Relaxed structures from a DFT study of phenol adsorbed on bare α-Al2O3(0001)

They can include metastable forms and reference structures, such as a clean host or a free molecule. Learned potentials proposed many of the starting structures, and made any amorphous part.

A slab (Al56C6H6O85), relaxed in r2SCAN+rVV10 with the first 35 atoms held:
153
Lattice="12.5758 0 0 -6.2879 10.891 0 0 0 28" pbc="T T F"
Al 0.001 0 5
Al 8.085 1.556 5
Al 3.594 3.112 5
Al -0.897 4.668 5
Al 7.187 6.224 5
Al 2.696 7.78 5
Al -1.796 9.335 5
O 11.002 0.59 5.137
O 1.299 1.069 5.137
O 3.871 1.453 5.137
O 6.511 2.146 5.137
O 9.383 2.625 5.137
O -0.621 3.009 5.137
O 2.019 3.702 5.137
O 4.892 4.181 5.137
O 7.464 4.565 5.137
O -2.472 5.258 5.137
O 0.401 5.737 5.137
O 2.972 6.121 5.137
O 5.612 6.814 5.137
O -4.091 7.293 5.137
O -1.519 7.677 5.137
O 1.121 8.369 5.137
O 3.994 8.848 5.137
O 6.565 9.233 5.137
O -3.37 9.925 5.137
O -0.498 10.404 5.137
O 2.074 10.789 5.137
Al 5.391 1.038 6.002
Al 0.899 2.594 6.002
Al 8.984 4.149 6.002
Al 4.492 5.705 6.002
Al 0.001 7.261 6.002
Al -4.49 8.817 6.002
Al 3.594 10.373 6.002
Al 2.694 0.518 6.283
Al 10.779 2.075 6.283
Al 6.291 3.632 6.283
Al 1.798 5.189 6.285
Al -2.695 6.741 6.285
Al 5.39 8.299 6.285
Al 0.902 9.853 6.283
O 4.276 0.061 7.285
O 6.787 0.564 7.274
O 9.599 0.93 7.269
O -0.206 1.621 7.277
O 2.307 2.118 7.288
O 5.099 2.491 7.282
O 7.865 3.172 7.278
O 10.39 3.674 7.279
O 0.613 4.048 7.284
O 3.376 4.728 7.286
O 5.889 5.229 7.28
O 8.696 5.602 7.282
O -1.109 6.292 7.279
O 1.405 6.788 7.285
O 4.205 7.153 7.28
O 6.971 7.838 7.289
O -3.09 8.339 7.285
O -0.289 8.719 7.29
O 2.48 9.394 7.278
O 4.998 9.891 7.279
O -4.78 10.27 7.286
Al 12.57 0.001 8.176
Al 8.096 1.55 8.162
Al 3.598 3.117 8.186
Al -0.9 4.676 8.175
Al 7.185 6.215 8.181
Al 2.702 7.784 8.181
Al -1.802 9.333 8.185
Al 5.395 1.037 8.556
Al 0.901 2.593 8.567
Al 8.983 4.149 8.602
Al 4.492 5.71 8.578
Al 0.006 7.268 8.581
Al -4.497 8.811 8.583
Al 3.595 10.371 8.605
O 8.358 0.108 9.445
O 9.198 2.515 9.44
O 11.195 0.481 9.452
O 1.119 0.99 9.492
O 3.906 1.651 9.499
O 6.663 2.027 9.484
O -0.596 3.212 9.483
O 2.187 3.58 9.492
O 4.706 4.097 9.487
O 7.462 4.782 9.462
O -2.284 5.15 9.463
O 0.219 5.655 9.483
O 2.99 6.325 9.489
O 5.774 6.695 9.499
O 8.3 7.198 9.492
O -1.5 7.885 9.49
O 1.296 8.261 9.489
O 3.81 8.741 9.467
O 6.578 9.437 9.489
O -3.205 9.803 9.483
O -0.684 10.333 9.501
Al 2.688 0.509 10.489
Al 10.764 2.069 10.457
Al 6.312 3.638 10.477
Al 1.796 5.2 10.484
Al -2.7 6.719 10.489
Al 5.379 8.309 10.49
Al 0.93 9.864 10.485
Al 8.105 1.559 10.729
Al 3.603 3.119 10.776
Al -0.915 4.664 10.756
Al 7.201 6.211 10.769
Al 2.707 7.807 10.768
Al -1.795 9.322 10.771
Al 6.26 10.888 10.761
Al 5.388 1.032 11.517
O 6.978 0.458 11.611
O 9.614 1.121 11.566
O -0.407 1.529 11.619
O 2.481 2.001 11.62
Al 0.902 2.597 11.604
O 5.13 2.702 11.622
O 7.712 3.09 11.581
O -2.033 3.555 11.603
O 0.616 4.262 11.618
O 3.193 4.642 11.627
O 6.078 5.111 11.648
O 8.711 5.773 11.632
O -1.299 6.187 11.632
O 1.586 6.685 11.627
O 4.216 7.374 11.641
O 6.785 7.741 11.63
O -2.918 8.214 11.63
O -0.264 8.924 11.629
O 2.323 9.329 11.631
O 5.141 9.793 11.629
O -4.786 10.475 11.628
O -2.204 10.849 11.618
Al 4.497 5.711 11.68
Al 0.003 7.259 11.708
Al -4.493 8.815 11.714
Al 8.996 4.135 12.012
Al 3.595 10.397 12.03
O 8.837 3.74 13.972
H 7.883 3.837 14.119
H 7.157 1.702 14.216
C 9.188 2.399 14.239
H -1.31 2.898 14.211
C 8.201 1.432 14.316
C 10.538 2.105 14.308
C 8.583 0.102 14.403
H 11.966 0.515 14.39
C 10.915 0.775 14.395
H 1.54 10.217 14.395
C 3.656 10.653 14.409
H 3.956 9.614 14.519

A slab (Al56C6H6O85), relaxed in r2SCAN+rVV10 with the first 35 atoms held:
153
Lattice="12.5758 0 0 -6.2879 10.891 0 0 0 28" pbc="T T F"
Al 0.001 0 5
Al 8.085 1.556 5
Al 3.594 3.112 5
Al -0.897 4.668 5
Al 7.187 6.224 5
Al 2.696 7.78 5
Al -1.796 9.335 5
O 11.002 0.59 5.137
O 1.299 1.069 5.137
O 3.871 1.453 5.137
O 6.511 2.146 5.137
O 9.383 2.625 5.137
O -0.621 3.009 5.137
O 2.019 3.702 5.137
O 4.892 4.181 5.137
O 7.464 4.565 5.137
O -2.472 5.258 5.137
O 0.401 5.737 5.137
O 2.972 6.121 5.137
O 5.612 6.814 5.137
O -4.091 7.293 5.137
O -1.519 7.677 5.137
O 1.121 8.369 5.137
O 3.994 8.848 5.137
O 6.565 9.233 5.137
O -3.37 9.925 5.137
O -0.498 10.404 5.137
O 2.074 10.789 5.137
Al 5.391 1.038 6.002
Al 0.899 2.594 6.002
Al 8.984 4.149 6.002
Al 4.492 5.705 6.002
Al 0.001 7.261 6.002
Al -4.49 8.817 6.002
Al 3.594 10.373 6.002
Al 2.697 0.523 6.282
Al 10.779 2.075 6.282
Al 6.288 3.631 6.285
Al 1.797 5.186 6.287
Al -2.692 6.739 6.285
Al 5.387 8.299 6.282
Al 0.902 9.853 6.286
O 4.27 0.052 7.295
O 6.783 0.56 7.279
O 9.591 0.934 7.274
O -0.213 1.628 7.265
O 2.305 2.118 7.277
O 5.098 2.487 7.283
O 7.865 3.175 7.283
O 10.378 3.68 7.276
O 0.613 4.052 7.281
O 3.381 4.732 7.28
O 5.894 5.225 7.282
O 8.691 5.611 7.291
O -1.111 6.286 7.288
O 1.405 6.785 7.292
O 4.206 7.152 7.279
O 6.975 7.837 7.284
O -3.085 8.342 7.287
O -0.282 8.713 7.287
O 2.482 9.394 7.282
O 5.007 9.888 7.279
O -4.779 10.262 7.274
Al 0.001 0.022 8.155
Al 8.083 1.55 8.171
Al 3.588 3.116 8.178
Al -0.899 4.665 8.182
Al 7.172 6.218 8.19
Al 2.706 7.779 8.186
Al -1.781 9.324 8.192
Al -4.491 8.815 8.531
Al 5.385 1.036 8.579
Al 0.899 2.603 8.605
Al 8.983 4.155 8.578
Al 4.485 5.703 8.584
Al 0.014 7.255 8.591
Al 3.593 10.366 8.604
O 11.195 0.478 9.422
O 1.121 0.963 9.435
O -0.628 3.235 9.449
O 8.357 0.11 9.457
O 3.88 1.656 9.486
O 6.672 2.029 9.484
O 9.195 2.538 9.47
O 2.204 3.595 9.471
O 4.707 4.09 9.484
O 7.479 4.779 9.486
O -2.307 5.145 9.493
O 0.222 5.641 9.501
O 2.99 6.321 9.499
O 5.778 6.692 9.482
O 8.301 7.24 9.512
O -1.492 7.884 9.484
O 1.299 8.259 9.498
O 3.811 8.735 9.465
O 6.622 9.413 9.51
O -3.239 9.79 9.521
O -0.693 10.316 9.498
Al 10.782 2.065 10.435
Al 2.675 0.548 10.476
Al 6.283 3.627 10.48
Al 1.794 5.168 10.501
Al -2.676 6.736 10.503
Al 5.371 8.306 10.495
Al 0.929 9.859 10.496
Al -0.014 0.024 10.722
Al 8.099 1.541 10.749
Al 3.573 3.114 10.762
Al -0.88 4.638 10.773
Al 7.176 6.227 10.785
Al 2.702 7.798 10.776
Al -1.781 9.336 10.79
Al -4.494 8.832 11.338
O -0.4 1.56 11.522
O 6.975 0.448 11.633
O 9.617 1.119 11.58
O 2.451 2.016 11.625
O 5.102 2.701 11.623
O 7.685 3.068 11.615
O -2.019 3.543 11.634
O 3.189 4.631 11.641
O 6.063 5.109 11.633
O 8.706 5.806 11.625
O -1.285 6.173 11.636
O 1.585 6.67 11.639
O 6.78 7.763 11.609
O -2.918 8.228 11.608
O -0.257 8.92 11.641
O 2.335 9.331 11.643
O 5.152 9.811 11.57
O -4.78 10.5 11.615
O -2.203 10.871 11.633
Al 5.396 1.042 11.691
Al 8.982 4.146 11.695
O 0.626 4.205 11.654
Al 4.487 5.706 11.718
Al 0.006 7.254 11.744
O 4.214 7.37 11.65
Al 0.878 2.558 12.036
Al 3.623 10.39 12.03
H 1.771 1.058 13.525
O 0.977 1.562 13.802
H 10.971 2.062 13.865
C -0.023 0.639 14.147
C 11.234 1.048 14.138
C 10.235 0.092 14.373
H 9.197 0.414 14.408
H -4.918 9.919 14.403
C 6.616 10.216 14.426
C 4.284 9.648 14.626
C 5.624 9.275 14.656
H 5.901 8.242 14.818
H 3.505 8.913 14.788

A slab (Al56C6H6O85), relaxed in r2SCAN+rVV10 with the first 35 atoms held:
153
Lattice="12.5758 0 0 -6.2879 10.891 0 0 0 28" pbc="T T F"
Al 0.001 0 5
Al 8.085 1.556 5
Al 3.594 3.112 5
Al -0.897 4.668 5
Al 7.187 6.224 5
Al 2.696 7.78 5
Al -1.796 9.335 5
O 11.002 0.59 5.137
O 1.299 1.069 5.137
O 3.871 1.453 5.137
O 6.511 2.146 5.137
O 9.383 2.625 5.137
O -0.621 3.009 5.137
O 2.019 3.702 5.137
O 4.892 4.181 5.137
O 7.464 4.565 5.137
O -2.472 5.258 5.137
O 0.401 5.737 5.137
O 2.972 6.121 5.137
O 5.612 6.814 5.137
O -4.091 7.293 5.137
O -1.519 7.677 5.137
O 1.121 8.369 5.137
O 3.994 8.848 5.137
O 6.565 9.233 5.137
O -3.37 9.925 5.137
O -0.498 10.404 5.137
O 2.074 10.789 5.137
Al 5.391 1.038 6.002
Al 0.899 2.594 6.002
Al 8.984 4.149 6.002
Al 4.492 5.705 6.002
Al 0.001 7.261 6.002
Al -4.49 8.817 6.002
Al 3.594 10.373 6.002
Al 2.695 0.518 6.287
Al 10.781 2.072 6.285
Al 6.286 3.632 6.282
Al 1.8 5.186 6.286
Al -2.693 6.746 6.283
Al 5.39 8.299 6.282
Al 0.898 9.854 6.284
O 4.279 0.065 7.28
O 6.792 0.559 7.283
O 9.589 0.942 7.289
O -0.213 1.618 7.288
O 2.303 2.118 7.291
O 5.104 2.485 7.28
O 7.873 3.17 7.284
O 10.388 3.674 7.287
O 0.615 4.046 7.287
O 3.38 4.727 7.282
O 5.903 5.221 7.277
O 8.696 5.595 7.274
O -1.119 6.277 7.293
O 1.394 6.784 7.279
O 4.201 7.158 7.274
O 6.974 7.851 7.266
O -3.085 8.342 7.277
O -0.291 8.712 7.283
O 2.475 9.399 7.282
O 4.988 9.903 7.276
O -4.776 10.275 7.281
Al 8.073 1.553 8.187
Al 3.604 3.112 8.186
Al -0.886 4.659 8.19
Al 7.187 6.242 8.155
Al 2.693 7.774 8.17
Al -1.801 9.34 8.177
Al 6.288 10.888 8.181
Al 8.983 4.148 8.543
Al 5.384 1.036 8.583
Al 0.911 2.589 8.59
Al 4.491 5.7 8.602
Al -0.004 7.261 8.578
Al -4.49 8.825 8.604
Al 3.593 10.378 8.576
O 5.804 6.703 9.422
O 8.309 7.184 9.437
O 6.559 9.459 9.449
O 8.377 0.109 9.486
O 11.166 0.477 9.492
O 1.119 0.975 9.501
O 3.888 1.654 9.498
O 6.677 2.026 9.483
O 9.198 2.564 9.506
O -0.596 3.217 9.485
O 2.196 3.591 9.498
O 4.708 4.07 9.465
O 7.512 4.751 9.506
O -2.332 5.127 9.515
O 0.207 5.65 9.497
O 2.967 6.334 9.456
O -1.508 7.88 9.485
O 1.282 8.252 9.484
O 3.805 8.762 9.47
O -3.186 9.819 9.47
O -0.683 10.315 9.484
Al 5.393 8.289 10.433
Al 2.692 0.501 10.5
Al 10.795 2.069 10.497
Al 6.269 3.641 10.491
Al 1.826 5.192 10.494
Al -2.713 6.77 10.472
Al 0.893 9.851 10.48
Al 7.171 6.247 10.719
Al 2.708 7.766 10.748
Al 8.075 1.56 10.779
Al 3.6 3.13 10.775
Al -0.884 4.67 10.784
Al -1.816 9.338 10.761
Al -6.27 10.862 10.773
Al 8.98 4.164 11.414
O 6.788 7.784 11.52
O 6.962 0.443 11.631
O 9.603 1.142 11.624
O -0.389 1.507 11.633
O 2.482 2.003 11.638
O 5.113 2.704 11.648
O 7.676 3.094 11.614
O -2.017 3.561 11.613
O 0.639 4.253 11.638
O 3.231 4.664 11.643
O 6.051 5.144 11.576
O 8.693 5.836 11.625
O -1.307 6.202 11.632
O 1.585 6.672 11.633
O 4.228 7.344 11.576
O -2.937 8.238 11.622
O -0.288 8.924 11.622
O 2.295 9.293 11.615
O 5.167 9.767 11.633
O -2.2 10.855 11.64
Al 5.385 1.039 11.714
Al 0.903 2.587 11.738
Al 0.005 7.265 11.688
O -4.763 10.429 11.654
Al 3.591 10.371 11.687
Al 4.519 5.724 12.026
Al -4.509 8.782 12.033
H -3.636 7.261 13.513
O -4.412 7.787 13.802
H 5.602 8.357 13.848
C 5.834 7.34 14.136
C 7.141 6.895 14.156
H 8.489 5.25 14.448
C 4.808 6.415 14.372
H 3.78 6.765 14.384
C 7.454 5.574 14.453
C 5.105 5.073 14.635
C 6.435 4.664 14.683
H 4.305 4.362 14.8
H 6.681 3.625 14.859

A slab (Al56C6H6O85), relaxed in r2SCAN+rVV10 with the first 35 atoms held:
153
Lattice="12.5758 0 0 -6.2879 10.891 0 0 0 28" pbc="T T F"
Al 0.001 0 5
Al 8.085 1.556 5
Al 3.594 3.112 5
Al -0.897 4.668 5
Al 7.187 6.224 5
Al 2.696 7.78 5
Al -1.796 9.335 5
O 11.002 0.59 5.137
O 1.299 1.069 5.137
O 3.871 1.453 5.137
O 6.511 2.146 5.137
O 9.383 2.625 5.137
O -0.621 3.009 5.137
O 2.019 3.702 5.137
O 4.892 4.181 5.137
O 7.464 4.565 5.137
O -2.472 5.258 5.137
O 0.401 5.737 5.137
O 2.972 6.121 5.137
O 5.612 6.814 5.137
O -4.091 7.293 5.137
O -1.519 7.677 5.137
O 1.121 8.369 5.137
O 3.994 8.848 5.137
O 6.565 9.233 5.137
O -3.37 9.925 5.137
O -0.498 10.404 5.137
O 2.074 10.789 5.137
Al 5.391 1.038 6.002
Al 0.899 2.594 6.002
Al 8.984 4.149 6.002
Al 4.492 5.705 6.002
Al 0.001 7.261 6.002
Al -4.49 8.817 6.002
Al 3.594 10.373 6.002
Al 2.695 0.52 6.282
Al 10.781 2.074 6.285
Al 6.289 3.633 6.285
Al 1.799 5.184 6.281
Al -2.698 6.743 6.285
Al 5.393 8.297 6.285
Al 0.9 9.856 6.284
O 4.279 0.059 7.28
O 6.795 0.559 7.284
O 9.591 0.931 7.287
O -0.217 1.618 7.282
O 2.301 2.113 7.268
O 5.105 2.482 7.271
O 7.867 3.174 7.289
O 10.375 3.671 7.276
O 0.603 4.057 7.281
O 3.382 4.736 7.266
O 5.901 5.231 7.279
O 8.693 5.602 7.287
O -1.113 6.283 7.286
O 1.398 6.794 7.28
O 4.213 7.16 7.276
O 6.978 7.844 7.28
O -3.08 8.338 7.29
O -0.288 8.714 7.29
O 2.471 9.39 7.295
O 4.994 9.898 7.288
O -4.775 10.264 7.28
Al 0.009 0 8.181
Al 8.084 1.556 8.185
Al 3.595 3.117 8.15
Al -0.916 4.654 8.173
Al 7.184 6.231 8.187
Al 2.714 7.766 8.172
Al -1.798 9.347 8.191
Al -0.005 7.265 8.539
Al 5.393 1.042 8.578
Al 0.897 2.59 8.599
Al 8.972 4.151 8.587
Al 4.503 5.698 8.606
Al -4.489 8.813 8.586
Al 3.597 10.376 8.588
O 2.21 3.591 9.414
O 4.727 4.059 9.433
O 2.971 6.346 9.444
O 8.377 0.101 9.491
O 11.176 0.484 9.493
O 1.112 0.961 9.462
O 3.885 1.647 9.471
O 6.682 2.029 9.49
O 9.199 2.539 9.493
O -0.624 3.235 9.455
O 7.469 4.772 9.502
O -2.305 5.14 9.479
O 0.23 5.697 9.514
O 5.8 6.706 9.47
O 8.303 7.202 9.49
O -1.482 7.87 9.505
O 3.801 8.756 9.479
O 6.582 9.436 9.488
O -3.194 9.806 9.487
O -0.683 10.323 9.486
O 1.248 8.219 9.551
Al 1.833 5.155 10.427
Al 2.685 0.534 10.477
Al 10.804 2.086 10.491
Al 6.265 3.649 10.49
Al -2.704 6.733 10.499
Al 5.395 8.29 10.483
Al 0.899 9.867 10.509
Al 3.595 3.106 10.706
Al 0.011 0.025 10.768
Al 8.09 1.569 10.767
Al -0.889 4.655 10.761
Al 7.153 6.219 10.782
Al 2.728 7.768 10.761
Al -1.797 9.344 10.785
Al 0.034 7.259 11.382
O 3.231 4.642 11.493
O 6.974 0.459 11.64
O 9.615 1.153 11.633
O -0.362 1.557 11.637
O 2.465 2.025 11.585
O 5.101 2.702 11.62
O 7.674 3.09 11.635
O -2.01 3.564 11.643
O 0.649 4.224 11.552
O 8.691 5.809 11.636
O -1.278 6.192 11.602
O 4.233 7.347 11.61
O 6.783 7.751 11.638
O -2.919 8.227 11.627
O -0.269 8.92 11.615
O 2.313 9.299 11.625
O 5.178 9.792 11.625
O -4.764 10.486 11.636
O -2.203 10.869 11.634
Al 5.391 1.043 11.704
Al 8.983 4.151 11.731
O 6.016 5.13 11.66
O 1.621 6.653 11.687
Al -4.493 8.821 11.724
Al 3.601 10.381 11.738
Al 0.93 2.609 12.023
Al 4.45 5.708 12.04
H 2.59 6.275 13.224
O 3.329 5.824 13.738
H 0.775 5.137 13.936
C 1.473 4.351 14.191
C 2.837 4.586 14.157
H 4.808 3.788 14.427
H -0.058 2.869 14.503
C 1.013 3.052 14.452
C 3.744 3.585 14.475
C 1.92 2.027 14.74
C 3.281 2.31 14.771
H 1.564 1.022 14.926
H 3.991 1.522 14.993
